Relaxed crystal structures

CrBe4Al (R3m), relaxed in PBEsol:
{"group": "R3m", "cell": {"a": 4.296, "c": 31.577}, "sites": [["Cr", "3a", 0, 0, 0.9583], ["Cr", "3a", 0, 0, 0.8213], ["Cr", "3a", 0, 0, 0.1769], ["Al", "3a", 0, 0, 0.0382], ["Al", "3a", 0, 0, 0.7398], ["Al", "3a", 0, 0, 0.2615], ["Be", "3a", 0, 0, 0.3897], ["Be", "3a", 0, 0, 0.5017], ["Be", "3a", 0, 0, 0.6114], ["Be", "9b", 0.4993, 0.5007, -0.0013], ["Be", "9b", 0.1657, 0.8343, 0.1136], ["Be", "9b", 0.5055, 0.4945, 0.2211]]}

CrBe4Al (P63mc), relaxed in PBEsol:
{"group": "P6_3mc", "cell": {"a": 4.313, "c": 21.005}, "sites": [["Cr", "2b", "1/3", "2/3", 0.398], ["Cr", "2b", "1/3", "2/3", 0.6092], ["Cr", "2b", "1/3", "2/3", 0.7226], ["Al", "2b", "1/3", "2/3", 0.0675], ["Al", "2b", "1/3", "2/3", 0.9333], ["Al", "2b", "1/3", "2/3", 0.2715], ["Be", "2a", 0, 0, 0.0826], ["Be", "2a", 0, 0, 0.2484], ["Be", "2a", 0, 0, 0.4154], ["Be", "6c", 0.8275, 0.1725, 0.0009], ["Be", "6c", 0.1653, 0.8347, 0.1662], ["Be", "6c", 0.8325, 0.1675, 0.3321]]}

CrBe4Al (P3m1), relaxed in PBEsol:
{"group": "P3m1", "cell": {"a": 4.313, "c": 13.986}, "sites": [["Cr", "1c", "2/3", "1/3", 0.1546], ["Cr", "1b", "1/3", "2/3", 0.4179], ["Cr", "1b", "1/3", "2/3", 0.5936], ["Cr", "1c", "2/3", "1/3", 0.6547], ["Al", "1b", "1/3", "2/3", 0.9086], ["Al", "1b", "1/3", "2/3", 0.1077], ["Al", "1c", "2/3", "1/3", 0.3463], ["Al", "1c", "2/3", "1/3", 0.8357], ["Be", "1a", 0, 0, 0.1355], ["Be", "1a", 0, 0, 0.3837], ["Be", "1a", 0, 0, 0.6265], ["Be", "1a", 0, 0, 0.8809], ["Be", "3d", 0.8306, 0.1694, 0.0071], ["Be", "3d", 0.1676, 0.8324, 0.2566], ["Be", "3d", 0.8312, 0.1688, 0.5064], ["Be", "3d", 0.168, 0.832, 0.7457]]}

CrBe4Al (P3m1), relaxed in PBEsol:
{"group": "P3m1", "cell": {"a": 4.302, "c": 10.564}, "sites": [["Cr", "1a", 0, 0, 0.875], ["Cr", "1c", "2/3", "1/3", 0.4707], ["Cr", "1b", "1/3", "2/3", 0.5388], ["Al", "1a", 0, 0, 0.1165], ["Al", "1c", "2/3", "1/3", 0.2238], ["Al", "1b", "1/3", "2/3", 0.789], ["Be", "1b", "1/3", "2/3", 0.1694], ["Be", "1a", 0, 0, 0.503], ["Be", "1c", "2/3", "1/3", 0.8382], ["Be", "3d", 0.4995, 0.5005, 0.9982], ["Be", "3d", 0.1698, 0.8302, 0.344], ["Be", "3d", 0.8328, 0.1672, 0.666]]}

Mn4GaAl (P4/mmm), relaxed in PBEsol:
{"group": "P4/mmm", "cell": {"a": 2.759, "c": 8.86}, "sites": [["Al", "1a", 0, 0, 0], ["Mn", "2h", 0.5, 0.5, 0.1756], ["Mn", "2g", 0, 0, 0.3224], ["Ga", "1d", 0.5, 0.5, 0.5]]}
